Relaxed structures from a DFT study of interstitial O at the asymmetric 40.5° grain boundary (5 -14 3)/(-5 -13 6) (Σ23) in bcc Mo

They can include metastable forms and reference structures, such as a clean host or a free molecule. Learned potentials proposed many of the starting structures, and made any amorphous part.

The boundary with its guest (Mo286O2), relaxed in r2SCAN:
288
Lattice="10.4499 0 0.0005 0.95 14.4074 -0.0101 0.845 3.8527 30.2527" pbc="T T T"
Mo 0.707 4.61 0.068
Mo 5.932 4.61 0.071
Mo 2.141 13.808 0.334
Mo 7.367 13.808 0.331
Mo 2.613 8.612 0.535
Mo 7.836 8.616 0.526
Mo 3.09 3.415 0.706
Mo 8.312 3.413 0.697
Mo 4.512 12.617 0.96
Mo 9.736 12.616 0.956
Mo 10.213 7.425 1.15
Mo 4.991 7.425 1.155
Mo 0.241 2.227 1.325
Mo 5.462 2.228 1.327
Mo 1.66 11.423 1.595
Mo 6.885 11.425 1.594
Mo 7.359 6.238 1.748
Mo 2.14 6.237 1.76
Mo 2.621 1.024 1.966
Mo 7.844 1.022 1.962
Mo 4.031 10.242 2.219
Mo 9.256 10.241 2.213
Mo 4.518 5.052 2.38
Mo 9.742 5.053 2.365
Mo 5.937 14.242 2.592
Mo 11.161 14.243 2.587
Mo 1.191 9.055 2.849
Mo 6.412 9.054 2.846
Mo 1.669 3.856 2.96
Mo 6.885 3.858 2.958
Mo 3.096 13.045 3.275
Mo 8.32 13.041 3.272
Mo 3.553 7.871 3.434
Mo 8.777 7.874 3.42
Mo 4.054 2.657 3.603
Mo 9.276 2.658 3.576
Mo 5.434 11.864 3.873
Mo 10.661 11.861 3.871
Mo 0.728 6.678 4.042
Mo 5.948 6.673 4.049
Mo 1.206 1.473 4.223
Mo 6.421 1.465 4.214
Mo 2.602 10.673 4.519
Mo 7.825 10.677 4.516
Mo 8.287 5.497 4.617
Mo 3.078 5.48 4.664
Mo 4.542 14.669 4.889
Mo 9.774 14.664 4.882
Mo 4.962 9.513 5.125
Mo 10.188 9.513 5.122
Mo 10.716 4.291 5.237
Mo 5.482 4.293 5.284
Mo 1.663 13.49 5.46
Mo 6.885 13.491 5.467
Mo 7.854 3.109 5.744
Mo 2.643 3.113 5.795
Mo 2.111 8.293 5.792
Mo 7.333 8.291 5.783
Mo 4.54 7.107 6.208
Mo 9.761 7.125 6.188
Mo 3.951 12.365 6.38
Mo 9.178 12.358 6.377
Mo 5.007 1.902 6.511
Mo 10.224 1.899 6.47
Mo 1.024 11.128 6.733
Mo 6.248 11.121 6.733
Mo 1.638 5.972 7.071
Mo 6.842 5.983 7.085
Mo 3.149 15.246 7.148
Mo 8.39 15.213 7.114
Mo 9.222 4.679 7.353
Mo 3.559 9.835 7.391
Mo 8.779 9.843 7.389
Mo 3.911 4.592 7.568
Mo 5.964 13.936 7.793
Mo 11.228 13.935 7.819
Mo 6.706 3.345 8.036
Mo 1.463 3.354 8.02
Mo 5.961 9.006 8.311
Mo 11.177 9.017 8.327
Mo 4.268 6.914 8.671
Mo 9.493 6.919 8.672
Mo 2.224 11.59 8.949
Mo 7.432 11.607 8.947
O 8.599 3.595 8.962
Mo 9.239 1.687 9.219
Mo 3.996 1.922 9.207
Mo 8.726 13.821 9.195
Mo 3.509 13.852 9.204
Mo 5.316 4.323 9.743
Mo 10.441 4.3 9.755
Mo 1.545 6.445 9.786
Mo 6.796 6.536 9.833
Mo 3.042 8.79 9.928
Mo 8.271 8.811 9.934
Mo 4.583 11.089 9.937
Mo 9.809 11.083 9.942
Mo 1.136 1.387 10.39
Mo 6.348 1.375 10.41
Mo 5.923 13.441 10.382
Mo 11.169 13.393 10.4
Mo 2.537 3.683 10.749
Mo 7.734 3.722 10.857
Mo 3.92 6.014 11.099
Mo 9.152 6.064 11.131
Mo 5.412 8.326 11.188
Mo 10.64 8.327 11.182
Mo 1.653 10.575 11.321
Mo 6.871 10.592 11.321
Mo 3.076 12.933 11.594
Mo 8.297 12.928 11.595
Mo 4.472 15.288 11.745
Mo 9.694 15.278 11.745
Mo 4.913 3.163 12.071
Mo 10.15 3.162 12.09
Mo 1.119 5.504 12.293
Mo 6.346 5.515 12.322
Mo 2.552 7.808 12.454
Mo 7.777 7.832 12.479
Mo 4.006 10.128 12.582
Mo 9.236 10.131 12.588
Mo 5.429 12.429 12.775
Mo 10.655 12.425 12.783
Mo 1.628 14.773 13.008
Mo 6.847 14.775 13.01
Mo 2.074 2.664 13.231
Mo 7.293 2.659 13.257
Mo 3.497 4.984 13.518
Mo 8.721 4.988 13.542
Mo 4.917 7.322 13.713
Mo 10.154 7.319 13.717
Mo 1.143 9.621 13.865
Mo 6.367 9.624 13.866
Mo 2.578 11.931 14.033
Mo 7.803 11.936 14.038
Mo 4.006 14.274 14.26
Mo 9.236 14.269 14.27
Mo 4.455 2.166 14.502
Mo 9.682 2.161 14.514
Mo 0.656 4.489 14.759
Mo 5.874 4.49 14.769
Mo 2.074 6.81 14.961
Mo 7.303 6.812 14.971
Mo 3.51 9.113 15.122
Mo 8.737 9.125 15.134
Mo 4.943 11.427 15.285
Mo 10.173 11.429 15.294
Mo 6.372 13.749 15.487
Mo 11.591 13.749 15.497
Mo 2.565 16.077 15.741
Mo 7.792 16.072 15.753
Mo 3.011 3.97 15.985
Mo 8.24 3.965 15.995
Mo 4.443 6.303 16.217
Mo 9.668 6.308 16.222
Mo 5.88 8.615 16.39
Mo 11.104 8.617 16.391
Mo 2.092 10.92 16.538
Mo 7.329 10.917 16.542
Mo 3.525 13.251 16.714
Mo 8.749 13.255 16.738
Mo 4.954 15.58 16.999
Mo 10.173 15.575 17.025
Mo 5.4 3.464 17.245
Mo 10.618 3.466 17.247
Mo 1.591 5.814 17.472
Mo 6.817 5.809 17.481
Mo 3.01 8.108 17.667
Mo 8.24 8.11 17.673
Mo 4.47 10.407 17.777
Mo 9.695 10.431 17.802
Mo 5.901 12.724 17.934
Mo 11.128 12.734 17.962
Mo 2.096 15.077 18.165
Mo 7.333 15.075 18.185
Mo 2.553 2.961 18.51
Mo 7.775 2.951 18.511
Mo 3.95 5.311 18.661
Mo 9.17 5.305 18.662
Mo 5.376 7.646 18.934
Mo 10.593 7.663 18.935
Mo 1.606 9.911 19.073
Mo 6.834 9.913 19.068
Mo 3.095 12.175 19.124
Mo 8.326 12.225 19.157
Mo 4.512 14.517 19.398
Mo 9.709 14.556 19.506
Mo 5.899 16.864 19.845
Mo 1.078 4.846 19.856
Mo 6.323 4.798 19.873
Mo 11.111 16.852 19.866
Mo 7.664 7.149 20.319
Mo 2.437 7.156 20.314
Mo 3.976 9.428 20.322
Mo 9.204 9.448 20.327
Mo 5.451 11.703 20.423
Mo 10.701 11.793 20.469
Mo 1.805 13.938 20.501
Mo 6.931 13.916 20.512
Mo 8.251 16.317 21.049
Mo 3.007 16.551 21.036
Mo 3.521 4.418 21.06
Mo 8.738 4.387 21.051
Mo 4.814 6.631 21.309
Mo 10.023 6.649 21.306
O 3.646 14.665 21.281
Mo 2.753 11.32 21.583
Mo 7.979 11.325 21.584
Mo 1.069 9.222 21.928
Mo 6.285 9.232 21.945
Mo 5.54 14.894 22.22
Mo 10.784 14.884 22.235
Mo 1.019 4.304 22.436
Mo 6.283 4.302 22.463
Mo 8.335 13.647 22.687
Mo 3.467 8.396 22.867
Mo 8.688 8.403 22.865
Mo 3.024 13.56 22.903
Mo 3.856 3.026 23.142
Mo 9.098 2.993 23.107
Mo 5.404 12.256 23.17
Mo 10.608 12.267 23.184
Mo 5.999 7.117 23.523
Mo 11.223 7.11 23.522
Mo 7.239 16.337 23.745
Mo 2.022 16.34 23.785
Mo 3.069 5.881 23.878
Mo 8.295 5.874 23.876
Mo 7.706 11.131 24.047
Mo 2.486 11.114 24.068
Mo 4.914 9.947 24.472
Mo 10.135 9.946 24.464
Mo 4.393 15.129 24.511
Mo 9.603 15.126 24.46
Mo 5.362 4.748 24.788
Mo 10.584 4.749 24.795
Mo 1.53 13.947 25.019
Mo 6.764 13.946 24.971
Mo 2.059 8.726 25.133
Mo 7.285 8.725 25.131
Mo 2.472 3.574 25.374
Mo 7.705 3.57 25.366
Mo 3.96 12.741 25.639
Mo 9.168 12.759 25.591
Mo 4.422 7.561 25.74
Mo 9.645 7.565 25.736
Mo 5.826 16.774 26.041
Mo 11.04 16.766 26.032
Mo 6.299 11.566 26.207
Mo 11.519 11.561 26.213
Mo 1.585 6.378 26.385
Mo 6.813 6.375 26.382
Mo 2.971 15.581 26.68
Mo 8.193 15.581 26.653
Mo 3.47 10.364 26.835
Mo 8.694 10.368 26.821
Mo 3.926 5.198 26.983
Mo 9.151 5.194 26.98
Mo 5.362 14.381 27.297
Mo 10.577 14.383 27.296
Mo 5.834 9.185 27.409
Mo 11.056 9.184 27.406
Mo 1.086 3.996 27.668
Mo 6.309 3.997 27.664
Mo 2.505 13.185 27.89
Mo 7.729 13.186 27.875
Mo 2.991 7.998 28.042
Mo 8.216 7.997 28.037
Mo 4.403 17.217 28.294
Mo 9.625 17.215 28.29
Mo 4.888 12.001 28.507
Mo 10.107 12.001 28.496
Mo 5.361 6.814 28.661
Mo 10.586 6.816 28.66
Mo 6.785 16.011 28.928
Mo 12.005 16.011 28.931
Mo 2.033 10.814 29.105
Mo 7.256 10.814 29.101
Mo 2.511 5.623 29.3
Mo 7.735 5.622 29.296
Mo 9.156 14.824 29.55
Mo 3.934 14.825 29.559
Mo 4.411 9.623 29.729
Mo 9.633 9.626 29.72
Mo 4.88 4.431 29.925
Mo 10.105 4.431 29.921
Mo 6.315 13.629 30.185
Mo 11.539 13.629 30.188
